Relaxed structures from a DFT study of these cases:
- rutile TiO2 with 1 Sc for Ti and 1 P for Ti in 8 formula units; lowest arrangement found, stress-free
- anatase TiO2 with 1 Sc for Ti and 1 P for Ti in 8 formula units; lowest arrangement found, stress-free
- α-PbO2-type TiO2 with 1 Sc for Ti and 1 P for Ti in 8 formula units; lowest arrangement found, stress-free

They can include metastable forms, forms that only their symmetry keeps from distorting, and reference structures, such as a clean host or a free molecule. Many lattices were held, and may come from another functional. Learned potentials proposed many of the starting structures, and made any amorphous part.

A crystal, started in the rutile structure (16 O, 1 P, 1 Sc and 6 Ti atoms), loosely relaxed in PBEsol with the lattice free:
24
Lattice="4.6496 4.5907 0.0015 4.7025 -4.6437 0.1496 -4.7735 0.1222 -6.0153" pbc="T T T"
Ti -0.038 -0.019 -5.931
O -1.581 -1.212 -5.751
O 1.211 1.544 -5.753
O 0.848 -0.883 -4.472
Ti 2.256 -2.469 -4.391
O -0.929 0.946 -4.383
Ti 2.071 2.503 -4.359
O 3.603 0.9 -4.34
O 0.627 3.922 -4.123
P 4.107 -0.048 -3.198
Ti 0.005 0.02 -3.052
O 1.486 -3.128 -2.996
O 3.167 -1.27 -3.007
O 1.386 1.42 -2.925
O 3.181 3.234 -2.944
O 3.998 0.667 -1.81
O 0.852 -0.87 -1.516
Ti 2.343 2.36 -1.457
Sc 2.282 -2.337 -1.352
O 3.811 -3.739 -1.284
O 5.725 -1.096 -1.095
Ti -0.028 -0.021 -0.174
O 1.543 1.214 -0.022
O 3.394 3.055 -0.04

A crystal, started in the rutile structure (ScTi6PO16), loosely relaxed in PBEsol with the lattice free:
{"group": "C2", "cell": {"a": 13.339, "b": 6.636, "c": 6.46, "beta": 118.72}, "sites": [["O", "2a", 0, 0.182, 0], ["O", "2a", 0, 0.5605, 0], ["O", "2b", 0, 0.0406, 0.5], ["O", "2b", 0, 0.665, 0.5], ["O", "4c", 0.1031, 0.3769, 0.7741], ["O", "4c", 0.1049, 0.3808, 0.4245], ["O", "4c", 0.1372, 0.8668, 0.9353], ["O", "4c", 0.1404, 0.8678, 0.3387], ["O", "4c", 0.2434, 0.1758, 0.2413], ["O", "4c", 0.2464, 0.5646, 0.2446], ["P", "2b", 0, 0.4251, 0.5], ["Sc", "2a", 0, 0.8699, 0], ["Ti", "4c", 0.1199, 0.3718, 0.137], ["Ti", "4c", 0.1307, 0.8865, 0.6254], ["Ti", "4c", 0.2496, 0.3846, 0.7606]]}

A crystal, started in the rutile structure (ScTi6PO16), relaxed in PBEsol with the lattice free:
{"group": "Cm", "cell": {"a": 13.451, "b": 6.395, "c": 6.63, "beta": 119.23}, "sites": [["O", "2a", 0.1229, 0, 0.3355], ["O", "2a", 0.124, 0.5, 0.4317], ["O", "2a", 0.1245, 0.5, 0.8269], ["O", "2a", 0.1268, 0, 0.9575], ["O", "2a", 0.3679, 0.5, 0.0652], ["O", "2a", 0.3708, 0.5, 0.6836], ["O", "2a", 0.3776, 0, 0.1987], ["O", "2a", 0.38, 0, 0.5766], ["O", "4b", 0.0061, 0.3001, 0.0152], ["O", "4b", 0.015, 0.1774, 0.5127], ["O", "4b", 0.2208, 0.1814, 0.7186], ["O", "4b", 0.2546, 0.3046, 0.2631], ["P", "2a", 0.1205, 0, 0.5731], ["Sc", "2a", 0.3686, 0, 0.8779], ["Ti", "2a", 0.1202, 0.5, 0.1376], ["Ti", "2a", 0.2404, 0.5, 0.7422], ["Ti", "2a", 0.2516, 0, 0.2462], ["Ti", "2a", 0.3707, 0.5, 0.3561], ["Ti", "2a", 0.496, 0.5, 0.9808], ["Ti", "2a", 0.4998, 0, 0.5192]]}

A crystal, started in the rutile structure (ScTi6PO16), relaxed in r2SCAN+rVV10 with the lattice free:
{"group": "Cm", "cell": {"a": 13.47, "b": 6.384, "c": 6.62, "beta": 119.15}, "sites": [["O", "2a", 0.1228, 0, 0.3361], ["O", "2a", 0.124, 0.5, 0.4316], ["O", "2a", 0.1244, 0.5, 0.8274], ["O", "2a", 0.1268, 0, 0.9578], ["O", "2a", 0.3677, 0.5, 0.0653], ["O", "2a", 0.3708, 0.5, 0.6833], ["O", "2a", 0.3776, 0, 0.1984], ["O", "2a", 0.3803, 0, 0.5763], ["O", "4b", 0.0059, 0.2999, 0.0153], ["O", "4b", 0.0154, 0.1772, 0.5131], ["O", "4b", 0.2201, 0.1811, 0.718], ["O", "4b", 0.2546, 0.3045, 0.2635], ["P", "2a", 0.1205, 0, 0.5721], ["Sc", "2a", 0.3682, 0, 0.877], ["Ti", "2a", 0, 0.5, 0.5185], ["Ti", "2a", 0.1201, 0.5, 0.1361], ["Ti", "2a", 0.2405, 0.5, 0.7424], ["Ti", "2a", 0.2518, 0, 0.2459], ["Ti", "2a", 0.3711, 0.5, 0.3582], ["Ti", "2a", 0.4965, 0.5, 0.9815]]}

A crystal, started in the rutile structure (ScTi6PO16), relaxed in LDA with the lattice free:
{"group": "Cm", "cell": {"a": 13.347, "b": 6.336, "c": 6.542, "beta": 119.09}, "sites": [["O", "2a", 0.1231, 0, 0.3353], ["O", "2a", 0.124, 0.5, 0.4317], ["O", "2a", 0.1243, 0.5, 0.8282], ["O", "2a", 0.1264, 0, 0.9523], ["O", "2a", 0.3684, 0.5, 0.0659], ["O", "2a", 0.3708, 0.5, 0.6806], ["O", "2a", 0.3777, 0, 0.1972], ["O", "2a", 0.3792, 0, 0.5749], ["O", "4b", 0.0058, 0.2995, 0.0144], ["O", "4b", 0.015, 0.1784, 0.5132], ["O", "4b", 0.2211, 0.1826, 0.7197], ["O", "4b", 0.2542, 0.3042, 0.2622], ["P", "2a", 0.1207, 0, 0.5763], ["Sc", "2a", 0.3689, 0, 0.8764], ["Ti", "2a", 0.1204, 0.5, 0.1371], ["Ti", "2a", 0.2412, 0.5, 0.7472], ["Ti", "2a", 0.2511, 0, 0.2451], ["Ti", "2a", 0.3708, 0.5, 0.3632], ["Ti", "2a", 0.4962, 0.5, 0.9816], ["Ti", "2a", 0.4998, 0, 0.5161]]}

A crystal, started in the columbite structure (16 O, 1 P, 1 Sc and 6 Ti atoms), loosely relaxed in PBEsol with the lattice free:
24
Lattice="-0.081 -0.1088 4.9881 4.492 5.4454 -0.1966 -4.6141 5.5461 -0.0468" pbc="T T T"
O -1.322 2.129 0.231
O -1.135 4.878 0.164
O 3.433 4.638 0.258
O -1.445 7.55 0.324
Ti 1.989 3.557 1.079
Ti -0.173 6.455 1.053
Ti -0.23 0.955 1.234
Ti -2.399 3.809 1.24
O -3.471 5.1 1.705
O 1.035 7.686 1.798
O 1.071 2.127 1.942
O 0.931 4.789 1.907
O 3.152 6.252 2.425
O -1.074 6.106 2.67
O -1.425 3.452 2.828
O -1.163 9.169 2.863
Ti 2.038 7.265 3.441
Ti -0.127 4.578 3.59
Sc -2.581 7.005 3.596
P -0.314 9.77 3.968
O -4.105 5.745 4.197
O 0.846 8.793 4.344
O 0.884 6.076 4.38
O 1.067 3.276 4.456

A crystal, started in the columbite structure (16 O, 1 P, 1 Sc and 6 Ti atoms), relaxed in PBEsol with the lattice free:
24
Lattice="-0.0251 0.0096 4.8034 4.5847 5.5817 -0.012 -4.5837 5.5812 0.0355" pbc="T T T"
O 0.976 3.456 0.006
O -1.453 7.717 0.144
O 3.496 4.991 0.396
O -1.385 2.204 0.46
O -1.104 4.974 0.518
Sc 0.109 1.163 1.317
Ti -2.376 3.794 1.252
Ti 2.33 3.91 1.268
Ti 0.06 6.495 1.275
O -3.512 4.992 2.083
O 1.146 7.733 2.07
O 1.008 5.013 2.174
O 1.539 2.207 2.53
O -1.068 9.164 2.685
O -1.26 3.431 2.86
O 3.522 6.313 2.917
O -1.18 6.231 2.963
Ti -0.035 10.236 3.641
P -2.253 7.064 3.73
Ti 2.3 7.435 3.678
Ti -0.052 4.529 3.776
O -3.366 6.23 4.431
O 0.97 6.258 4.539
O 1.17 9.069 4.466

A crystal, started in the columbite structure (16 O, 1 P, 1 Sc and 6 Ti atoms), loosely relaxed in r2SCAN+rVV10 with the lattice free:
24
Lattice="-0.0242 0.0157 4.8008 4.5908 5.5707 -0.004 -4.5888 5.5695 0.0418" pbc="T T T"
O 0.958 3.417 0.045
O -1.453 7.695 0.145
O 3.491 4.985 0.389
O -1.399 2.2 0.455
O -1.107 4.963 0.524
Sc 0.126 1.206 1.307
Ti -2.391 3.792 1.254
Ti 2.338 3.91 1.275
Ti 0.057 6.484 1.287
O -3.511 5.001 2.079
O 1.142 7.724 2.08
O 1.015 5.008 2.192
O 1.556 2.216 2.552
O -1.056 9.153 2.686
O -1.254 3.421 2.855
O 3.532 6.312 2.911
O -1.184 6.22 2.971
Ti -0.034 10.229 3.645
P -2.248 7.046 3.738
Ti 2.298 7.412 3.685
Ti -0.05 4.505 3.79
O -3.357 6.22 4.432
O 1.164 9.053 4.473
O 0.972 6.232 4.55

A crystal, started in the columbite structure (16 O, 1 P, 1 Sc and 6 Ti atoms), loosely relaxed in LDA with the lattice free:
24
Lattice="-0.023 0.0264 4.7592 4.5591 5.4714 0.0097 -4.5658 5.4774 0.053" pbc="T T T"
O 0.945 3.308 0.081
O -1.429 7.565 0.187
O 3.476 4.905 0.4
O -1.404 2.162 0.458
O -1.093 4.883 0.528
Ti -2.392 3.729 1.25
Sc 0.132 1.21 1.282
Ti 2.309 3.849 1.291
Ti 0.027 6.393 1.277
O -3.5 4.936 2.07
O 1.136 7.603 2.075
O 0.997 4.926 2.188
O 1.535 2.205 2.527
O -1.05 8.972 2.684
O -1.255 3.38 2.836
O 3.515 6.209 2.889
O -1.168 6.123 2.951
Ti -0.048 10.07 3.638
P -2.23 6.95 3.722
Ti 2.273 7.288 3.666
Ti -0.044 4.426 3.772
O -3.338 6.115 4.41
O 1.156 8.899 4.444
O 0.965 6.117 4.52
